Relaxed surfaces of Y4BS3 (Pm-3m)

Miller indices refer to the conventional cell with roughly a = 5.4 Å. A slab's termination, or an adsorbate's site, needn't be the most stable one. Unless it was free, the lattice is the bulk crystal's, which may come from another functional.

A (100) slab (3 B, 9 S and 12 Y atoms), relaxed in PBEsol with the first 8 atoms held:
24
Lattice="5.4186 0 0 0 5.4186 0 0 0 28.8464" pbc="T T F"
Y 0 0 13.069
S 2.709 0 13.069
S 0 2.709 13.069
Y 2.709 2.709 13.069
B 0 0 15.778
Y 2.709 0 15.778
Y 0 2.709 15.778
S 2.709 2.709 15.778
S 2.709 0 7.464
S 0 2.709 7.464
Y 2.709 2.709 7.793
Y 0 0 7.908
Y 2.709 0 10.341
Y 0 2.709 10.341
B 0 0 10.36
S 2.709 2.709 10.407
Y 0 0 18.458
S 2.709 0 18.469
S 0 2.709 18.469
Y 2.709 2.709 18.535
B 0 0 21.005
Y 2.709 0 21.11
Y 0 2.709 21.11
S 2.709 2.709 21.37
